Relaxed structures from a DFT study of these cases:
- an O vacancy with 2 N in place of 2 O beside it near the interface of amorphous Al2O3 on amorphous InGa3Zn2O8
- an O vacancy near the interface of amorphous Al2O3 on amorphous InGa3Zn2O8

They can include metastable forms and reference structures, such as a clean host or a free molecule. Learned potentials proposed many of the starting structures, and made any amorphous part.

A periodic cell (Al52Ga30In10N2O155Zn20, charge +2, net moment 2 μB), relaxed in r2SCAN:
269
Lattice="11 0 0 0 11 0 0 0 25.3497" pbc="T T T"
Ga 8.362 3.895 0.226
O 7.867 9.388 0.221
O 0.282 9.907 0.289
In 2.512 3.898 0.447
Zn 7.552 0.34 0.718
Zn 3.621 0.667 0.683
O 5.597 7.187 0.702
Ga 9.582 9.098 0.926
Ga 5.542 5.232 0.963
Ga 3.438 7.33 1.007
O 5.798 3.2 1.211
O 3.683 5.459 1.179
O 8.946 5.452 1.159
O 1.514 7.722 1.208
In 10.978 6.189 1.25
O 8.974 2.812 1.615
O 2.993 2.276 1.674
Zn 10.913 2.868 1.685
O 3.289 10.098 1.733
O 0.368 0.992 1.768
Zn 1.44 9.692 1.904
O 8.967 10.556 2.142
O 6.255 0.348 2.189
O 0.786 4.452 2.312
O 9.844 7.796 2.318
Ga 6.016 2.094 2.619
Zn 8.284 6.408 2.743
O 5.998 5.502 2.805
O 3.925 7.804 2.785
Ga 10.282 0.377 3.141
O 7.238 7.99 3.101
Zn 8.659 3.693 3.252
Ga 2.791 1.98 3.446
Ga 5.609 7.271 3.355
Ga 3.839 9.851 3.452
In 7.263 10.002 3.466
O 0.349 9.818 3.59
O 4.613 2.536 3.852
O 7.254 2.471 3.942
Zn 4.725 4.572 3.869
O 0.887 6.69 3.877
Ga 10.667 8.066 3.959
Ga 1.226 4.786 4.07
O 2.846 0.323 4.151
O 9.984 1.827 4.285
O 8.71 5.247 4.296
Zn 2.74 7.11 4.263
O 5.395 9.736 4.414
O 1.72 2.918 4.571
O 3.067 5.195 4.667
O 2.904 8.869 5.02
O 8.601 10.666 4.955
Zn 1.562 10.303 5.106
Ga 8.28 1.516 5.188
O 5.16 7.182 5.182
Ga 5.443 2.45 5.543
O 5.854 4.255 5.62
O 10.024 8.004 5.654
Zn 10.682 2.864 5.837
O 0.48 4.659 5.822
Ga 4.553 8.791 5.958
O 6.609 1.146 6.088
In 7.771 4.972 6.166
Zn 4.749 5.824 6.417
O 8.719 2.856 6.496
In 2.412 3.829 6.495
Zn 10.701 6.294 6.55
O 4 2.38 6.718
In 9.088 9.567 6.704
O 0.525 10.264 6.688
O 4.457 10.388 6.982
O 7.058 9.154 7.228
Ga 6.237 10.78 7.283
O 0.935 2.394 7.427
O 9.121 5.763 7.467
O 1.266 6.992 7.492
Zn 1.59 0.55 7.631
O 3.59 5.031 7.744
O 6.261 5.951 7.689
Ga 0.794 8.692 7.749
O 4.151 7.97 7.77
O 8.87 0.255 8.094
Ga 4.401 1.857 8.426
In 7.992 2.185 8.447
O 10.068 8.823 8.512
O 6.087 1.094 8.655
Zn 2.813 6.626 8.707
In 6.118 7.783 8.745
Ga 3.802 9.703 8.658
O 3.091 0.695 8.89
Ga 5.392 4.775 8.949
O 1.974 9.485 8.867
O 7.083 3.939 9.138
Ga 0.35 2.682 9.172
Zn 8.694 5.097 9.18
O 9.639 3.227 9.518
O 4.467 3.226 9.641
O 5.389 9.596 9.637
O 1.545 3.935 9.839
Ga 9.551 10.902 9.8
O 0.162 0.905 9.87
Ga 9.412 7.889 9.94
O 4.714 6.178 10.007
O 7.675 7.36 10.026
Zn 1.792 10.959 10.294
Zn 6.274 0.138 10.443
O 9.836 6.171 10.52
O 8.167 0.979 10.582
O 1.907 6.875 10.587
Ga 3.046 3.333 10.777
O 9.737 9.454 11.026
In 0.612 5.357 11.186
O 2.833 9.748 11.306
O 2.437 1.744 11.511
In 9.161 2.594 11.564
Zn 7.88 6.209 11.696
Ga 4.412 6.158 11.828
Ga 2.086 8.211 11.852
O 5.321 0.687 12
O -0.001 3.511 12.136
O 8.046 4.279 12.207
O 3.604 4.447 12.171
Zn 3.545 0.15 12.406
O 6.079 6.721 12.408
Ga 0.991 1.605 12.724
O 10.194 1.144 12.883
O 3.468 7.423 12.862
Ga 9.806 9.104 12.878
O 8.456 7.812 12.982
O 0.562 8.351 13.049
O 0.61 5.706 13.313
Ga 6.679 8.147 13.414
O 1.861 0.103 13.466
Ga 6.245 0.967 13.532
Zn 3.595 3.247 13.714
O 6.757 10.064 13.826
Al 8.049 4.021 13.927
Al 0.264 4.105 13.906
N 7.801 2.054 13.954
O 1.558 2.829 14.001
Al 0.607 7.103 14.348
N 4.996 2.037 14.53
O 9.6 10.027 14.494
O 9.646 3.97 14.599
Al 3.712 7.514 14.645
Ga 9.482 1.029 14.671
O 7.478 5.529 14.725
O 4.157 5.753 14.998
O 5.722 7.633 14.982
O 3.406 9.331 15.019
Al 2.04 10.545 15.091
O 2.074 6.939 15.273
O 10.222 7.355 15.433
Al 5.841 5.794 15.5
Al 7.363 9.997 15.485
O 3.172 3.565 15.732
O 0.815 4.373 15.81
Al 8.594 6.606 15.84
O 10.675 1.963 15.895
Al 1.546 2.579 15.872
Al 2.558 5.263 15.855
O 2.399 1.016 16.013
O 8.108 8.442 16.048
O 0.747 9.732 16.019
O 8.277 0.335 16.094
Al 10.046 9.077 16.058
Al 4.713 2.867 16.216
Al 9.94 3.637 16.404
O 5.875 4.184 16.41
O 5.876 9.828 16.441
Al 4.176 9.515 16.607
O 8.175 2.887 16.941
O 9.05 5.212 16.883
Al 6.252 8.116 16.935
O 6.848 6.404 17.027
O 4.353 7.819 17.16
Al 7.4 4.441 17.333
Al 8.054 1.259 17.582
O 2.694 5.448 17.606
O 3.027 10.264 17.597
O 4.459 1.972 17.659
O 1.667 2.646 17.794
Al 1.289 9.704 17.75
Al 2.816 1.082 17.93
O 10.284 9.181 18.038
O 10.423 3.523 18.197
Al 3.051 7.098 18.185
O 1.551 8.038 18.206
O 6.641 0.605 18.381
Al 1.38 4.423 18.39
O 0.254 5.776 18.545
O 6.903 8.5 18.533
O 1.04 0.277 18.564
O 9.491 0.898 18.55
Al 0.049 1.872 18.564
Al 9.604 5.098 18.942
Al 10.914 7.475 18.937
O 7.619 4.861 19.045
Al 7.406 6.846 19.029
O 9.146 6.921 19.032
Al 5.269 1.569 19.235
Al 9.585 10.302 19.351
Al 6.48 10.058 19.476
O 3.524 0.981 19.668
O 4.809 9.389 19.674
O 3.582 6.844 19.816
O 6.109 2.933 20.128
O 2.012 4.302 20.098
O 6.062 6.451 20.112
O 8.102 10.107 20.229
O 0.61 1.944 20.26
Al 1.114 0.194 20.489
Al 6.228 4.712 20.565
O 2.223 9.784 20.586
O 5.822 0.486 20.663
O 9.9 4.756 20.662
O 0.33 7.526 20.655
Al 5.02 7.871 20.668
Al 3.896 10.516 20.703
O 10.582 10.339 20.762
Al 3.064 5.546 20.872
Al 1.422 3.075 21.274
O 4.477 4.608 21.396
Al 6.695 1.839 21.511
Al 0.158 5.871 21.556
Al 1.849 8.198 21.553
O 6.397 8.647 21.554
O 3.705 8.25 21.908
Al 7.748 9.618 21.91
O 8.375 2.374 21.975
O 7.3 4.903 22.033
O 1.911 6.294 21.964
Al 8.993 4.248 22.148
O 1.12 0.439 22.28
O 2.786 2.481 22.275
O 0.5 4.022 22.401
O 4.02 10.969 22.501
Al 10.746 10.209 22.603
Al 4.232 3.415 22.69
O 9.224 9.083 22.727
O 9.868 6.067 22.759
O 7.223 0.138 22.859
O 5.729 2.491 22.855
O 0.931 8.86 23.045
Al 2.586 0.852 23.07
O 5.097 6.409 23.378
Al 8.567 1.405 23.48
Al 6.67 5.782 23.453
Al 4.295 7.921 23.51
Al 5.486 10.826 23.535
Al 9.332 7.497 23.561
O 10.057 0.501 23.883
O 9.338 3.783 23.946
O 7.662 7.134 24.045
Al 0.103 3.984 24.087
O 5.478 9.157 24.132
O 4.114 3.506 24.445
O 2.169 0.558 24.716
O 2.963 8.018 24.653
Al 5.773 2.619 24.78
O 6.696 4.592 24.828
Al 1.137 8.398 24.793
O 5.199 0.881 24.914
O 7.601 1.944 24.877
O 0.981 5.186 25.006
O 10.352 7.712 24.995
O 0.576 2.608 25.09
Al 6.657 8.211 25.076
Al 0.462 0.761 25.246

A periodic cell (Al52Ga30In10N2O155Zn20), relaxed in r2SCAN:
269
Lattice="11 0 0 0 11 0 0 0 25.3497" pbc="T T T"
Ga 8.361 3.907 0.236
O 7.862 9.381 0.225
O 0.275 9.904 0.285
In 2.502 3.892 0.451
Zn 7.567 0.341 0.722
Zn 3.61 0.663 0.68
O 5.601 7.188 0.735
Ga 9.577 9.088 0.932
Ga 5.532 5.23 0.967
Ga 3.422 7.33 1.008
O 5.78 3.19 1.209
O 3.674 5.46 1.165
O 8.947 5.455 1.181
O 1.501 7.725 1.207
In 10.979 6.185 1.269
O 8.963 2.814 1.617
O 2.98 2.268 1.675
Zn 10.904 2.851 1.702
O 3.279 10.086 1.719
O 0.348 0.973 1.778
Zn 1.422 9.711 1.911
O 8.97 10.554 2.135
O 6.258 0.344 2.18
O 0.788 4.435 2.315
O 9.847 7.797 2.329
Ga 6.023 2.09 2.619
O 5.992 5.493 2.806
Zn 8.29 6.391 2.786
O 3.913 7.796 2.78
O 7.244 7.982 3.102
Ga 10.268 0.364 3.179
Zn 8.673 3.675 3.279
Ga 5.607 7.272 3.338
Ga 3.827 9.828 3.441
Ga 2.803 1.979 3.454
In 7.264 9.997 3.464
O 0.36 9.818 3.613
O 0.898 6.679 3.848
O 4.622 2.524 3.854
O 7.266 2.454 3.933
Zn 4.749 4.564 3.905
Ga 10.686 8.059 3.967
O 2.849 0.31 4.132
Ga 1.237 4.77 4.077
O 9.986 1.85 4.292
O 8.691 5.226 4.33
Zn 2.747 7.096 4.279
O 5.395 9.698 4.379
O 1.734 2.911 4.578
O 3.071 5.186 4.663
O 8.654 10.661 4.907
O 2.911 8.863 5.014
Zn 1.594 10.319 5.148
Ga 8.277 1.502 5.201
O 5.148 7.161 5.163
Ga 5.442 2.419 5.558
O 5.856 4.227 5.631
O 10.009 7.967 5.643
O 0.479 4.661 5.815
Zn 10.646 2.885 5.891
O 6.594 1.075 6.026
Ga 4.568 8.776 5.956
In 7.762 4.944 6.228
Zn 4.734 5.821 6.424
O 8.697 2.829 6.515
In 2.399 3.805 6.525
Zn 10.7 6.284 6.591
O 4.005 2.373 6.726
In 9.11 9.552 6.683
O 0.543 10.233 6.705
O 4.478 10.374 6.956
O 7.075 9.129 7.185
Ga 6.255 10.757 7.304
O 0.909 2.43 7.452
O 9.147 5.696 7.506
O 1.281 6.99 7.493
O 3.575 5.032 7.742
O 6.257 5.953 7.668
Zn 1.439 0.547 7.789
O 4.16 7.963 7.758
Ga 0.825 8.686 7.798
O 8.903 0.241 8.021
Ga 4.411 1.841 8.435
In 8.025 2.15 8.514
O 10.08 8.838 8.51
O 6.105 1.096 8.632
Ga 3.809 9.712 8.642
Zn 2.824 6.624 8.744
In 6.133 7.772 8.748
O 3.111 0.662 8.869
O 1.998 9.445 8.94
Ga 5.41 4.769 8.952
O 7.095 3.937 9.075
Ga 0.339 2.697 9.23
Zn 8.745 5.048 9.26
O 4.466 3.228 9.629
O 9.627 3.176 9.598
O 5.434 9.614 9.572
O 0.263 0.82 9.68
Ga 9.614 10.853 9.733
O 1.553 3.944 9.848
Ga 9.448 7.877 9.945
O 4.737 6.182 9.995
O 7.708 7.349 10.002
Zn 1.916 0.002 10.393
O 9.945 6.18 10.426
Zn 6.328 0.109 10.466
O 8.222 0.915 10.49
O 1.968 6.877 10.624
Ga 3.057 3.337 10.788
O 9.775 9.436 11.007
In 0.641 5.353 11.229
O 2.951 9.768 11.374
O 2.437 1.741 11.48
In 9.082 2.487 11.735
Zn 7.844 6.257 11.703
Ga 4.386 6.183 11.827
Ga 2.121 8.251 11.877
O 5.41 0.779 11.963
O 8.072 4.419 12.149
O 10.954 3.51 12.156
O 3.57 4.481 12.153
O 6.041 6.79 12.382
Zn 3.704 0.178 12.545
O 10.346 0.976 12.81
Ga 1.066 1.578 12.769
O 3.453 7.417 12.904
Ga 9.805 9.115 12.868
O 8.48 7.785 12.964
O 0.578 8.363 13.053
O 0.659 5.708 13.333
Ga 6.682 8.163 13.418
O 1.979 0.108 13.488
Ga 6.292 1.36 13.476
N 8.005 2.124 13.671
Zn 3.671 3.254 13.711
O 6.76 9.99 13.754
Al 8.067 4.035 13.857
Al 0.25 4.107 13.9
O 1.553 2.854 14.011
Al 0.623 7.113 14.358
N 4.958 2.068 14.488
O 9.577 10.022 14.478
Ga 9.437 1.066 14.567
O 9.642 4.102 14.616
Al 3.716 7.503 14.682
O 7.447 5.504 14.752
O 4.141 5.737 15.014
O 5.717 7.599 15.014
O 3.392 9.315 15.045
Al 2.042 10.539 15.108
O 2.07 6.937 15.313
O 10.218 7.354 15.426
Al 7.338 10.024 15.397
Al 5.819 5.758 15.533
O 10.634 1.999 15.842
O 3.147 3.555 15.783
Al 8.594 6.585 15.805
Al 1.535 2.591 15.87
O 0.804 4.378 15.864
Al 2.557 5.245 15.873
O 8.261 0.34 16.048
O 8.09 8.441 16.021
Al 10.009 9.084 16.028
O 0.728 9.715 16.013
O 2.3 0.996 16.067
Al 4.726 2.821 16.129
Al 9.925 3.657 16.39
O 5.877 9.842 16.415
O 5.826 4.196 16.502
Al 4.182 9.531 16.609
O 8.174 2.903 16.949
O 9.037 5.231 16.92
Al 6.272 8.13 16.874
O 6.845 6.415 17.069
O 4.348 7.837 17.174
Al 7.379 4.438 17.341
Al 8.058 1.261 17.524
O 4.451 1.953 17.623
O 2.672 5.463 17.629
O 3.027 10.264 17.615
Al 1.277 9.711 17.735
O 1.642 2.639 17.82
Al 2.806 1.095 17.906
O 10.258 9.179 18.043
O 10.415 3.533 18.204
Al 3.037 7.114 18.176
O 1.534 8.054 18.222
O 6.647 0.63 18.366
Al 1.341 4.428 18.363
O 9.473 0.897 18.54
O 6.893 8.533 18.498
O 1.016 0.263 18.584
Al 0.037 1.877 18.564
O 0.231 5.794 18.564
Al 9.578 5.113 18.93
Al 10.887 7.495 18.932
Al 7.378 6.862 18.967
O 7.602 4.859 19.061
O 9.119 6.935 19.057
Al 5.257 1.596 19.195
Al 9.563 10.303 19.343
Al 6.481 10.091 19.407
O 3.516 1.003 19.662
O 4.832 9.406 19.706
O 3.563 6.869 19.818
O 6.081 2.959 20.117
O 1.984 4.307 20.091
O 6.054 6.476 20.092
O 8.073 10.088 20.229
O 0.582 1.939 20.272
Al 1.096 0.189 20.484
Al 6.238 4.74 20.533
O 5.817 0.515 20.647
O 2.23 9.797 20.605
O 9.884 4.761 20.659
O 0.314 7.548 20.655
Al 5.016 7.88 20.675
Al 3.9 10.553 20.69
Al 3.043 5.552 20.847
O 10.557 10.342 20.765
Al 1.402 3.082 21.263
O 4.464 4.632 21.395
Al 6.668 1.875 21.485
Al 0.137 5.887 21.529
Al 1.846 8.2 21.546
O 6.371 8.596 21.646
O 3.693 8.227 21.922
Al 7.721 9.596 21.905
O 8.352 2.373 21.983
O 7.288 4.91 22.031
O 1.889 6.288 21.951
Al 8.988 4.26 22.149
O 1.104 0.432 22.284
O 2.772 2.487 22.27
O 0.474 4.007 22.405
O 4.015 10.974 22.5
Al 10.73 10.202 22.597
Al 4.217 3.431 22.681
O 9.86 6.078 22.749
O 9.207 9.079 22.727
O 5.716 2.505 22.85
O 7.207 0.11 22.871
O 0.918 8.856 23.046
Al 2.573 0.855 23.062
O 5.083 6.394 23.44
Al 8.53 1.371 23.467
Al 6.661 5.779 23.457
Al 4.291 7.914 23.516
Al 5.475 10.812 23.539
Al 9.321 7.497 23.563
O 10.035 0.493 23.882
O 9.322 3.817 23.955
Al 0.088 3.982 24.09
O 7.657 7.124 24.063
O 5.452 9.155 24.171
O 4.099 3.504 24.441
O 2.155 0.567 24.712
O 2.951 8.012 24.653
Al 5.761 2.617 24.775
O 6.692 4.588 24.837
Al 1.126 8.395 24.793
O 5.181 0.884 24.905
O 7.591 1.935 24.872
O 0.971 5.179 25.013
O 10.342 7.708 24.999
O 0.549 2.603 25.098
Al 6.648 8.204 25.088
Al 0.444 0.758 25.246

A periodic cell (Al52Ga30In10N2O155Zn20, charge +4, net moment 2 μB), relaxed in r2SCAN:
269
Lattice="11 0 0 0 11 0 0 0 25.3497" pbc="T T T"
Ga 8.385 3.87 0.22
O 7.898 9.398 0.211
O 0.312 9.922 0.297
In 2.541 3.892 0.425
Zn 7.532 0.332 0.686
Zn 3.657 0.666 0.661
O 5.637 7.181 0.68
Ga 5.569 5.22 0.935
Ga 9.61 9.108 0.915
Ga 3.472 7.321 0.985
O 8.977 5.439 1.123
O 5.834 3.186 1.203
O 3.714 5.452 1.168
In 0.003 6.195 1.221
O 1.551 7.721 1.202
O 8.972 2.802 1.647
O 3.028 2.276 1.659
Zn 10.909 2.897 1.667
O 3.305 10.12 1.737
O 0.406 1.025 1.759
Zn 1.468 9.663 1.906
O 6.255 0.324 2.173
O 8.975 10.547 2.17
O 0.803 4.465 2.296
O 9.853 7.79 2.293
Ga 5.979 2.061 2.601
Zn 8.307 6.402 2.692
O 6.016 5.466 2.78
O 3.961 7.807 2.756
Ga 10.321 0.388 3.092
O 7.254 7.98 3.087
Zn 8.575 3.673 3.256
Ga 5.634 7.234 3.304
Ga 2.758 1.966 3.418
Ga 3.856 9.885 3.449
In 7.271 9.986 3.451
O 0.341 9.807 3.575
O 4.587 2.516 3.838
Zn 4.689 4.557 3.807
O 0.86 6.696 3.889
O 7.182 2.403 3.995
Ga 10.634 8.069 3.951
Ga 1.209 4.798 4.055
O 2.82 0.326 4.161
Zn 2.723 7.115 4.168
O 9.961 1.748 4.307
O 8.678 5.237 4.27
O 5.403 9.809 4.444
O 1.69 2.912 4.55
O 3.057 5.204 4.648
O 2.91 8.857 4.96
O 5.226 7.177 5.14
Zn 1.545 10.262 5.085
O 8.448 10.637 5.096
Ga 8.271 1.491 5.205
Ga 5.441 2.458 5.514
O 5.802 4.263 5.585
O 9.966 7.996 5.641
Zn 10.654 2.866 5.797
O 0.459 4.646 5.807
Ga 4.558 8.763 5.889
In 7.698 5.024 6.109
O 6.628 1.275 6.333
Zn 4.665 5.838 6.351
O 8.728 2.858 6.472
In 2.373 3.794 6.457
Zn 10.645 6.27 6.509
O 3.962 2.342 6.674
O 0.489 10.235 6.673
In 8.976 9.492 6.758
O 4.369 10.352 6.969
O 6.955 9.147 7.296
Ga 6.133 10.767 7.301
O 9.056 5.761 7.439
Zn 1.543 0.56 7.516
O 0.84 2.369 7.451
O 1.203 6.96 7.47
O 6.204 5.911 7.64
O 4.068 7.878 7.632
O 3.551 4.985 7.709
Ga 0.709 8.656 7.723
In 7.823 2.174 8.301
Ga 4.275 1.814 8.387
O 8.675 0.251 8.451
O 9.991 8.749 8.461
Ga 3.629 9.541 8.527
Zn 2.724 6.558 8.659
In 6.028 7.699 8.726
O 5.916 0.975 8.778
O 2.937 0.675 8.853
Ga 5.285 4.723 8.86
O 1.853 9.393 8.925
O 6.98 3.887 9.097
Zn 8.634 5.016 9.106
Ga 0.239 2.626 9.191
O 9.498 3.143 9.519
O 4.367 3.184 9.602
O 5.068 9.347 9.668
O 1.435 3.898 9.841
O 4.668 6.165 9.918
Ga 9.343 7.869 9.9
O 7.599 7.416 10.038
Ga 9.359 10.966 10.124
O 10.996 0.962 10.171
Zn 1.678 10.942 10.263
Zn 5.537 10.975 10.402
O 9.763 6.128 10.468
O 1.867 6.84 10.572
Ga 2.958 3.297 10.745
O 9.687 9.401 11.08
In 0.553 5.358 11.186
O 8.009 0.902 11.288
O 2.708 9.802 11.368
O 2.407 1.726 11.545
In 9.172 2.674 11.588
Zn 7.895 6.167 11.616
Ga 4.415 6.182 11.731
Ga 2.066 8.196 11.809
O 5.183 0.631 12.109
O 0.007 3.471 12.149
O 3.564 4.488 12.068
O 8.064 4.294 12.247
O 6.095 6.647 12.339
Zn 3.398 0.139 12.55
Ga 0.93 1.635 12.72
Ga 6.857 0.691 12.795
O 3.486 7.426 12.785
Ga 9.827 8.988 12.913
O 8.52 7.677 13.016
O 0.572 8.286 13.046
O 10.1 1.251 13.12
O 0.46 5.662 13.321
Ga 6.743 8.026 13.364
O 1.702 0.111 13.546
Zn 3.511 3.59 13.709
O 7.006 10.007 13.652
N 6.736 2.428 13.967
O 1.545 2.838 14.011
Al 0.193 4.059 13.95
Al 7.951 4.099 13.96
Al 0.596 7.053 14.35
N 5.579 2.549 14.489
O 9.54 3.727 14.617
Al 3.744 7.527 14.555
O 9.711 9.917 14.56
O 7.473 5.589 14.764
Ga 9.885 0.802 14.893
O 5.727 7.672 14.892
O 4.191 5.761 14.963
O 3.444 9.339 14.967
Al 2.081 10.546 15.139
O 2.106 6.934 15.202
Al 7.469 10.032 15.372
O 10.261 7.301 15.5
O 3.267 3.561 15.646
Al 5.852 5.906 15.575
O 0.842 4.382 15.769
Al 2.576 5.295 15.841
O 8.3 0.476 15.916
Al 1.619 2.597 15.879
Al 8.6 6.621 15.914
O 2.485 1.044 15.993
O 10.808 1.928 16.064
O 8.176 8.508 16.078
O 0.794 9.747 16.07
Al 10.136 8.99 16.152
Al 4.821 2.996 16.253
O 5.974 9.864 16.331
Al 9.893 3.579 16.455
Al 4.274 9.514 16.536
O 5.867 4.351 16.574
O 9.07 5.179 16.874
O 8.148 2.882 16.986
O 6.957 6.517 17.03
Al 6.404 8.235 17.008
O 4.484 7.838 17.151
Al 7.44 4.455 17.407
O 3.117 10.264 17.526
Al 8.075 1.226 17.55
O 4.566 1.973 17.591
O 2.783 5.458 17.575
O 1.767 2.697 17.774
Al 1.4 9.7 17.787
Al 2.905 1.089 17.894
O 10.364 9.146 18.066
O 10.434 3.5 18.203
Al 3.167 7.11 18.177
O 1.649 8.021 18.192
O 6.699 0.557 18.376
O 9.558 0.841 18.445
Al 1.49 4.437 18.413
O 1.139 0.298 18.531
Al 0.11 1.862 18.505
O 0.33 5.757 18.52
O 7.028 8.555 18.602
Al 0.007 7.457 18.942
Al 9.685 5.09 18.957
O 9.237 6.915 19.015
O 7.681 4.907 19.085
Al 7.498 6.881 19.091
Al 5.356 1.562 19.205
Al 9.642 10.298 19.348
O 3.609 0.996 19.61
O 4.835 9.398 19.635
Al 6.538 10.04 19.612
O 3.661 6.833 19.81
O 6.176 2.943 20.099
O 2.086 4.318 20.11
O 6.136 6.489 20.147
O 0.664 1.959 20.212
O 8.192 10.214 20.275
Al 1.169 0.216 20.469
Al 6.281 4.727 20.572
O 2.276 9.804 20.551
O 5.865 0.506 20.665
O 9.974 4.765 20.67
O 0.407 7.514 20.655
Al 5.06 7.896 20.653
O 10.662 10.333 20.739
Al 3.947 10.539 20.675
Al 3.135 5.56 20.895
Al 1.469 3.072 21.261
O 4.547 4.611 21.393
O 6.46 8.784 21.43
Al 6.754 1.855 21.501
Al 0.234 5.864 21.583
Al 1.905 8.218 21.553
O 3.759 8.274 21.893
Al 7.832 9.676 21.935
O 8.432 2.39 21.955
O 7.358 4.909 22.032
O 1.985 6.31 21.984
Al 9.045 4.249 22.14
O 2.843 2.482 22.249
O 1.168 0.47 22.253
O 0.567 4.026 22.398
O 4.063 10.979 22.479
Al 10.806 10.231 22.59
Al 4.283 3.412 22.677
O 9.292 9.091 22.725
O 5.781 2.493 22.844
O 9.931 6.057 22.775
O 7.281 0.168 22.872
O 0.991 8.888 23.038
Al 2.634 0.861 23.054
O 5.154 6.437 23.338
Al 6.715 5.784 23.446
Al 8.636 1.457 23.481
Al 4.33 7.933 23.5
Al 5.533 10.84 23.509
Al 9.384 7.499 23.552
O 10.113 0.522 23.871
O 9.38 3.747 23.936
O 7.707 7.147 24.018
Al 0.142 3.993 24.078
O 5.536 9.161 24.088
O 4.154 3.504 24.432
O 3.004 8.031 24.646
O 2.207 0.564 24.698
Al 5.811 2.62 24.766
O 6.725 4.59 24.815
Al 1.176 8.415 24.787
O 5.249 0.876 24.906
O 7.644 1.963 24.878
O 1.021 5.197 24.991
O 10.397 7.727 24.986
O 0.616 2.624 25.092
Al 6.696 8.213 25.056
Al 0.505 0.775 25.237
